Relaxed surfaces of VAlMg2Rh4 (Fd-3m)

Miller indices refer to the conventional cell with roughly a = 12.1 Å. A slab's termination, or an adsorbate's site, needn't be the most stable one. Unless it was free, the lattice is the bulk crystal's, which may come from another functional.

A (111) slab (8 Al, 16 Mg, 32 Rh and 8 V atoms), relaxed in r2SCAN with the first 24 atoms held:
64
Lattice="8.5565 0 0 -4.2783 7.4102 0 0 0 27.7205" pbc="T T F"
V 0 0 11.673
V 4.278 0 11.673
V -2.139 3.705 11.673
Al 2.139 3.705 11.673
Rh -0.032 2.451 12.52
Rh 4.311 2.451 12.52
Rh -2.139 6.175 12.546
Rh 2.139 6.212 12.52
Mg 2.139 1.268 13.431
Mg 0.028 4.924 13.431
Mg 4.25 4.924 13.431
Mg 6.417 1.235 13.454
Rh -2.139 3.742 14.266
Rh 2.139 3.705 14.293
Rh -4.246 7.392 14.266
Rh -0.032 7.392 14.266
Al 0 2.47 15.166
Al 4.278 2.47 15.166
V -2.139 6.175 15.166
Al 2.139 6.175 15.166
Rh 6.417 1.235 16.039
Rh 2.139 1.198 16.066
Rh -0.032 4.959 16.066
Rh 4.311 4.959 16.066
Rh -0.279 2.309 7.435
Rh 4.557 2.309 7.435
Rh 2.139 6.497 7.435
Rh -2.139 6.175 7.473
Al 2.139 1.211 8.171
Al -0.021 4.952 8.171
Al 4.299 4.952 8.171
V 6.417 1.235 8.285
Rh 2.139 3.705 8.963
Rh 0 0 9.113
Rh 4.279 0 9.113
Rh -2.139 3.705 9.113
Mg 0.05 2.499 9.918
Mg 4.228 2.499 9.918
Mg 2.139 6.117 9.918
Mg -2.139 6.175 9.93
Rh 2.139 1.203 10.847
Rh 6.417 1.235 10.82
Rh -0.027 4.956 10.847
Rh 4.306 4.956 10.847
Mg 4.298 0.011 16.876
Mg 8.537 0.011 16.876
Mg 2.139 3.705 16.866
Mg 6.417 3.682 16.876
Rh -2.139 6.175 17.748
Rh 0.005 2.473 17.809
Rh 4.273 2.473 17.809
Rh 2.139 6.169 17.809
Al 6.417 1.235 18.659
V 2.139 1.234 18.756
V -0.001 4.94 18.756
V 4.279 4.94 18.756
Rh -2.139 3.731 19.385
Rh 2.139 3.705 19.375
Rh -4.256 7.397 19.385
Rh -0.023 7.397 19.385
Mg 0.032 2.489 20.538
Mg 4.246 2.489 20.538
Mg 2.139 6.138 20.538
Mg -2.139 6.175 20.546
